Relaxed crystal structures

La2Ga3 (Cmcm), relaxed in r2SCAN:
{"group": "Cmcm", "cell": {"a": 4.522, "b": 26.589, "c": 4.264}, "sites": [["La", "4c", 0, 0.4283, 0.25], ["La", "4c", 0, 0.7019, 0.25], ["Ga", "4c", 0, 0.0233, 0.25], ["Ga", "4c", 0, 0.1168, 0.25], ["Ga", "4c", 0, 0.8301, 0.25]]}
